Relaxed point defects in LaFeNi8Ge4 (I4/mcm)

Each is one defect in a periodic cell, named by the atoms that it adds and removes. Nearby atoms may have rearranged, and its site needn't be the most stable one. Unless it was free, the lattice is the bulk crystal's, which may come from another functional.

One La vacancy (Fe4Ge16La3Ni32, net moment 0.1 μB), relaxed in r2SCAN:
55
Lattice="-3.9826 -3.9826 -5.8583 -3.9826 -3.9826 5.8583 -15.9304 0 0" pbc="T T T"
Ni -16.873 -4.933 -3.752
Ni -7.022 -3.033 -3.752
Ni -8.909 -4.937 -3.746
Ni -14.987 -3.028 -3.746
La -11.948 -3.983 -2.929
Ni -14.981 -4.948 -2.113
Ni -7.027 -4.919 -2.105
Ni -16.869 -3.046 -2.105
Ni -8.915 -3.017 -2.113
Ge -21.276 -6.414 -1.478
Ge -17.454 -5.36 -1.465
Ge -6.441 -2.605 -1.465
Ge -2.619 -1.552 -1.478
Ge -13.384 -6.543 -1.426
Ge -9.408 -5.41 -1.434
Ge -14.488 -2.555 -1.434
Ge -10.512 -1.423 -1.426
Fe -19.94 -7.938 0
Ni -17.599 -7.456 -0.004
Ni -9.61 -7.477 -0.034
Ni -15.435 -6.313 0.002
Ni -7.461 -6.304 -0.042
Ni -11.439 -5.651 0.004
Ni -19.425 -5.628 0.034
Ni -13.6 -4.478 -0.002
Ni -5.643 -4.487 0.042
Fe -15.919 -3.994 0
Fe -7.977 -3.971 0
Ni -18.252 -3.478 0.042
Ni -10.296 -3.488 -0.002
Ni -12.457 -2.314 0.004
Ni -4.471 -2.338 0.034
Ni -16.435 -1.661 -0.042
Ni -8.46 -1.652 0.002
Ni -14.285 -0.488 -0.034
Ni -6.297 -0.509 -0.004
Fe -3.956 -0.027 0
Ge -13.37 -6.529 1.426
Ge -17.358 -5.425 1.434
Ge -6.537 -2.54 1.434
Ge -10.525 -1.436 1.426
Ge -21.464 -6.602 1.478
Ge -9.342 -5.506 1.465
Ge -14.553 -2.459 1.465
Ge -2.431 -1.363 1.478
Ni -14.965 -4.932 2.113
Ni -7.029 -4.921 2.105
Ni -16.867 -3.044 2.105
Ni -8.931 -3.033 2.113
La -11.948 -3.983 2.929
La -3.983 -3.983 2.929
Ni -16.885 -4.926 3.746
Ni -7.011 -3.039 3.746
Ni -8.915 -4.926 3.752
Ni -14.98 -3.04 3.752

One Fe vacancy (Fe3Ge16La4Ni32, net moment 4.4 μB), relaxed in r2SCAN:
55
Lattice="-3.9826 -3.9826 -5.8583 -3.9826 -3.9826 5.8583 -15.9304 0 0" pbc="T T T"
Ni -16.881 -4.933 -3.752
Ni -14.98 -3.032 -3.752
Ni -8.962 -4.979 -3.741
Ni -6.968 -2.986 -3.741
La -11.924 -4.006 -2.929
La -4.006 -3.959 -2.929
Ni -14.972 -4.941 -2.116
Ni -7.037 -4.911 -2.121
Ni -8.893 -3.054 -2.121
Ni -16.889 -3.024 -2.116
Ge -21.369 -6.509 -1.437
Ge -13.371 -6.542 -1.442
Ge -17.37 -5.422 -1.442
Ge -9.327 -5.344 -1.367
Ge -6.604 -2.621 -1.367
Ge -14.491 -2.543 -1.442
Ge -10.491 -1.456 -1.437
Ge -2.56 -1.423 -1.442
Ni -17.576 -7.499 0
Ni -9.614 -7.46 0
Ni -15.436 -6.301 0
Ni -7.487 -6.229 0
Ni -19.447 -5.628 0
Ni -11.443 -5.632 0
Ni -13.612 -4.477 0
Ni -5.719 -4.461 0
Fe -15.93 -3.983 0
Ni -18.249 -3.488 0
Ni -10.212 -3.504 0
Ni -12.414 -2.337 0
Ni -4.488 -2.334 0
Ni -16.425 -1.664 0
Ni -8.444 -1.736 0
Ni -14.285 -0.466 0
Ni -6.316 -0.505 0
Fe -11.948 0 0
Fe -3.983 0 0
Ge -21.369 -6.509 1.437
Ge -13.371 -6.542 1.442
Ge -17.37 -5.422 1.442
Ge -9.327 -5.344 1.367
Ge -6.604 -2.621 1.367
Ge -14.491 -2.543 1.442
Ge -10.491 -1.456 1.437
Ge -2.56 -1.423 1.442
Ni -14.972 -4.941 2.116
Ni -7.037 -4.911 2.121
Ni -8.893 -3.054 2.121
Ni -16.889 -3.024 2.116
La -11.924 -4.006 2.929
La -4.006 -3.959 2.929
Ni -8.962 -4.979 3.741
Ni -6.968 -2.986 3.741
Ni -16.881 -4.933 3.752
Ni -14.98 -3.032 3.752

One Ni vacancy (Fe4Ge16La4Ni31, net moment 0.1 μB), relaxed in r2SCAN:
55
Lattice="-3.9826 -3.9826 -5.8583 -3.9826 -3.9826 5.8583 -15.9304 0 0" pbc="T T T"
Fe -15.909 -3.961 -5.815
Ni -16.873 -4.926 -3.748
Ni -8.917 -4.934 -3.741
Ni -7.013 -3.03 -3.742
La -19.909 -3.982 -2.938
La -11.955 -3.976 -2.932
Ni -14.979 -4.908 -2.119
Ni -7.005 -4.938 -2.112
Ni -16.856 -3.031 -2.119
Ni -8.921 -3.022 -2.112
Ge -14.501 -2.553 -1.467
Ge -21.341 -6.544 -1.426
Ge -13.395 -6.522 -1.435
Ge -17.368 -5.421 -1.437
Ge -9.403 -5.42 -1.438
Ge -6.527 -2.545 -1.432
Ge -10.526 -1.428 -1.426
Ge -2.539 -1.447 -1.435
Ni -17.589 -7.456 0.026
Ni -9.626 -7.469 -0.005
Ni -15.439 -6.304 0.024
Ni -7.464 -6.309 0.006
Ni -19.404 -5.641 0.026
Ni -11.452 -5.643 -0.005
Ni -13.605 -4.472 -0.011
Ni -5.639 -4.484 0.009
Fe -15.933 -3.985 -0.003
Fe -7.966 -3.984 0
Ni -18.252 -3.492 0.024
Ni -10.291 -3.481 0.006
Ni -12.443 -2.308 0.003
Ni -4.475 -2.32 -0.006
Ni -16.42 -1.658 -0.011
Ni -8.467 -1.656 0.009
Ni -14.256 -0.495 0.003
Ni -6.302 -0.493 -0.006
Ge -21.33 -6.531 1.443
Ge -13.386 -6.526 1.436
Ge -17.404 -5.456 1.435
Ge -9.405 -5.422 1.431
Ge -14.489 -2.541 1.421
Ge -6.528 -2.545 1.434
Ge -10.514 -1.417 1.443
Ge -2.543 -1.438 1.436
Ni -14.969 -4.922 2.114
Ni -7.015 -4.942 2.114
Ni -16.869 -3.021 2.114
Ni -8.925 -3.033 2.114
La -19.907 -3.99 2.926
La -11.947 -3.978 2.92
Ni -16.914 -4.966 3.7
Ni -8.915 -4.933 3.739
Ni -14.983 -3.035 3.744
Ni -7.016 -3.033 3.738
Fe -7.964 -3.981 5.855

One Ge vacancy (Fe4Ge15La4Ni32, net moment 0.6 μB), relaxed in r2SCAN:
55
Lattice="-3.9826 -3.9826 -5.8583 -3.9826 -3.9826 5.8583 -15.9304 0 0" pbc="T T T"
Ni -16.903 -4.955 -3.757
Ni -8.958 -4.975 -3.762
Ni -15.001 -3.053 -3.756
Ni -6.968 -2.986 -3.709
La -11.932 -4.034 -2.937
La -4.026 -3.981 -2.927
Ni -14.991 -4.961 -2.121
Ni -7.052 -4.925 -2.109
Ni -8.907 -3.069 -2.109
Ni -16.91 -3.043 -2.121
Ge -13.385 -6.553 -1.439
Ge -21.389 -6.542 -1.45
Ge -17.391 -5.443 -1.441
Ge -9.366 -5.383 -1.403
Ge -14.51 -2.562 -1.448
Ge -10.525 -1.476 -1.45
Ge -2.57 -1.437 -1.439
Ge -6.62 -2.638 -1.305
Ni -17.606 -7.519 -0.005
Ni -9.629 -7.474 0.009
Ni -15.455 -6.329 -0.003
Ni -7.507 -6.228 0.002
Ni -19.467 -5.658 -0.005
Ni -11.457 -5.646 0.009
Ni -13.632 -4.496 -0.003
Ni -5.715 -4.489 0.013
Fe -15.951 -4.003 -0.008
Ni -18.277 -3.507 -0.003
Ni -10.211 -3.524 0.002
Ni -12.426 -2.363 -0.005
Ni -4.501 -2.351 0
Ni -16.444 -1.684 -0.003
Ni -8.471 -1.732 0.013
Ni -14.311 -0.478 -0.005
Ni -6.334 -0.518 0
Fe -11.972 -0.024 -0.003
Fe -3.998 -0.015 0.008
Fe -6.63 -2.648 1.29
Ge -13.379 -6.553 1.445
Ge -21.388 -6.53 1.438
Ge -17.39 -5.442 1.434
Ge -9.339 -5.356 1.363
Ge -14.51 -2.562 1.435
Ge -10.513 -1.475 1.438
Ge -2.57 -1.431 1.445
Ni -14.992 -4.959 2.107
Ni -7.053 -4.912 2.115
Ni -8.895 -3.07 2.115
Ni -16.907 -3.044 2.107
La -11.946 -4.026 2.931
La -4.034 -3.967 2.922
Ni -16.901 -4.953 3.744
Ni -8.972 -4.989 3.747
Ni -15 -3.052 3.743
Ni -7.011 -3.028 3.733
